Relaxed point defects in Mo4Hf12N15 (P4/mmm)

Each is one defect in a periodic cell, named by the atoms that it adds and removes. Nearby atoms may have rearranged, and its site needn't be the most stable one. Unless it was free, the lattice is the bulk crystal's, which may come from another functional.

One N vacancy (Hf48Mo16N59, net moment 1.7 μB), relaxed in r2SCAN:
123
Lattice="6.3286 6.3286 0 6.3286 -6.3286 0 0 0 -17.9106" pbc="T T T"
Hf 6.329 -6.298 -15.894
Hf 6.329 -3.164 -15.924
Hf 6.329 -0.03 -15.894
Hf 3.196 -3.164 -15.843
Hf 9.461 -3.164 -15.843
Hf 3.164 0 -15.83
Hf 9.493 0 -15.83
Hf 6.329 3.164 -15.823
N 1.579 -1.577 -15.642
N 4.739 -1.582 -15.63
N 7.918 -1.582 -15.63
N 11.078 -1.577 -15.642
N 1.59 1.582 -15.63
N 4.749 1.577 -15.642
N 7.908 1.577 -15.642
N 11.068 1.582 -15.63
Hf 4.746 -4.737 -13.453
Hf 7.911 -4.737 -13.453
N 6.329 -3.164 -13.477
Hf 4.746 -1.592 -13.453
Hf 7.911 -1.592 -13.453
N 0 0.001 -13.444
N 3.164 0 -13.436
N 6.329 -0.001 -13.444
N 9.493 0 -13.436
Hf 4.744 1.586 -13.443
Hf 7.913 1.586 -13.443
N 3.168 3.164 -13.437
N 6.329 3.164 -13.439
N 9.489 3.164 -13.437
Hf 4.744 4.742 -13.443
Hf 7.913 4.742 -13.443
N 4.75 -4.746 -11.247
N 7.907 -4.746 -11.247
N 1.581 -1.578 -11.236
N 4.75 -1.582 -11.247
N 7.907 -1.582 -11.247
N 11.076 -1.578 -11.236
N 4.748 1.578 -11.236
N 7.909 1.578 -11.236
Hf 6.329 -3.164 -11.025
Hf 0 0 -11.007
Hf 3.164 0 -11.04
Hf 6.329 0 -11.007
Hf 9.493 0 -11.04
Hf 3.167 3.164 -11.029
Hf 6.329 3.164 -11.048
Hf 9.491 3.164 -11.029
N 3.169 -3.164 -8.955
N 6.329 -3.164 -8.955
N 9.488 -3.164 -8.955
Mo 4.851 -1.474 -8.955
Mo 7.806 -1.474 -8.955
N 3.164 0 -8.955
N 9.493 0 -8.955
Mo 1.477 1.474 -8.955
Mo 4.854 1.477 -8.955
Mo 7.803 1.477 -8.955
Mo 11.18 1.474 -8.955
N 6.329 3.164 -8.955
Mo 4.854 4.851 -8.955
Mo 7.803 4.851 -8.955
Hf 6.329 -3.164 -6.886
Hf 0 0 -6.903
Hf 3.164 0 -6.871
Hf 6.329 0 -6.903
Hf 9.493 0 -6.871
Hf 3.167 3.164 -6.881
Hf 6.329 3.164 -6.863
Hf 9.491 3.164 -6.881
N 4.75 -4.746 -6.663
N 7.907 -4.746 -6.663
N 1.581 -1.578 -6.675
N 4.75 -1.582 -6.663
N 7.907 -1.582 -6.663
N 11.076 -1.578 -6.675
N 4.748 1.578 -6.675
N 7.909 1.578 -6.675
Hf 4.746 -4.737 -4.457
Hf 7.911 -4.737 -4.457
Hf 4.746 -1.592 -4.457
Hf 7.911 -1.592 -4.457
N 0 0.001 -4.467
N 3.164 0 -4.474
N 6.329 -0.001 -4.467
N 9.493 0 -4.474
Hf 4.744 1.586 -4.468
Hf 7.913 1.586 -4.468
N 3.168 3.164 -4.474
N 6.329 3.164 -4.472
N 9.489 3.164 -4.474
Hf 4.744 4.742 -4.468
Hf 7.913 4.742 -4.468
N 6.329 -3.164 -4.433
N 1.579 -1.577 -2.268
N 4.739 -1.582 -2.281
N 7.918 -1.582 -2.281
N 11.078 -1.577 -2.268
N 1.59 1.582 -2.281
N 4.749 1.577 -2.268
N 7.908 1.577 -2.268
N 11.068 1.582 -2.281
Hf 3.196 -3.164 -2.068
Hf 9.461 -3.164 -2.068
Hf 3.164 0 -2.08
Hf 9.493 0 -2.08
Hf 6.329 3.164 -2.088
Hf 6.329 -6.298 -2.017
Hf 6.329 -3.164 -1.986
Hf 6.329 -0.03 -2.017
Mo 4.747 -4.707 0
Mo 7.91 -4.707 0
Mo 4.747 -1.621 0
Mo 7.91 -1.621 0
Mo 1.452 -1.427 0
Mo 11.205 -1.427 0
N 3.164 0 0
N 9.493 0 0
Mo 4.876 1.427 0
Mo 7.781 1.427 0
N 3.292 3.164 0
N 6.329 3.164 0
N 9.365 3.164 0
